Relaxed crystal structures

Ta2SiO6 (P42/mnm), relaxed in r2SCAN:
{"group": "P4_2/mnm", "cell": {"a": 4.605, "c": 8.73}, "sites": [["Si", "2a", 0, 0, 0], ["Ta", "4e", 0, 0, 0.3455], ["O", "4f", 0.2678, 0.2678, 0], ["O", "8j", 0.3102, 0.3102, 0.349]]}

HfTa2O6 (P42/mnm), relaxed in r2SCAN:
{"group": "P4_2/mnm", "cell": {"a": 4.92, "c": 8.96}, "sites": [["Hf", "2a", 0, 0, 0], ["Ta", "4e", 0, 0, 0.3467], ["O", "4f", 0.2879, 0.2879, 0], ["O", "8j", 0.2887, 0.2887, 0.3292]]}

BeTa2O6 (P42/mnm), relaxed in r2SCAN:
{"group": "P4_2/mnm", "cell": {"a": 4.607, "c": 8.806}, "sites": [["Be", "2a", 0, 0, 0], ["Ta", "4e", 0, 0, 0.3306], ["O", "4f", 0.2989, 0.2989, 0], ["O", "8j", 0.3061, 0.3061, 0.3403]]}

CaTa2O6 (P42/mnm), relaxed in r2SCAN:
{"group": "P4_2/mnm", "cell": {"a": 4.864, "c": 9.561}, "sites": [["Ca", "2a", 0, 0, 0], ["Ta", "4e", 0, 0, 0.3327], ["O", "4f", 0.3246, 0.3246, 0], ["O", "8j", 0.2874, 0.2874, 0.3084]]}
